Crystal record: Li2TaTe2 (P-4m2)

Li2TaTe2 was built from Li2VSe2 (P-4m2; itself a randomly generated crystal) by replacing Se by Te, then replacing V by Ta.

The geometry is from PBE (GPAW, 550 eV cutoff) under symmetry constraints. Single-point runs followed with rSCAN (VASP). Values from the machine-learned potential PET-OMat-S follow a separate relaxation.

Computing times, on virtual CPUs of a shared server
Method | k-points | One run
PBE (GPAW) | 8×8×6 | 74 s on 2 CPUs
rSCAN (VASP) | 8×8×6 | not given
PET-OMat-S | n/a | under 1 s on 1 CPU
One run is the wall time to compute the 5-atom cell from scratch, at fixed geometry with those k-points, plus any analysis of its bands, orbitals and charges, which differs between methods.

The cell's proportions changed by 32% as it relaxed. A machine-learned potential finds that this structure, once disturbed, distorts and gains at least 112 meV per atom. The density of states is a broadened average over interpolated bands, and can be 20% or more from the value at the Fermi level itself.

The crystal is tetragonal, P-4m2 (No. 115), with a = 4.034 Å, c = 7.712 Å. Its sites are Li 1d (0, 0, 1/2), 1a (0, 0, 0); Ta 1c (1/2, 1/2, 1/2); Te 2g (0, 1/2, 0.254).

At 0 K, PET-OMat-S finds almost no stiffness against one strain.

Property | Method and value
Formation energy (eV/atom) | PBE gives −0.201, PET-OMat-S gives −0.217
Volume per atom (Å³) | PBE gives 25.10, PET-OMat-S gives 25.86
Density of states at E_F (states/eV per atom) | PBE gives 0.80, rSCAN gives 0.73

It has no band gap in PBE, and the states at the Fermi level are mainly Ta d.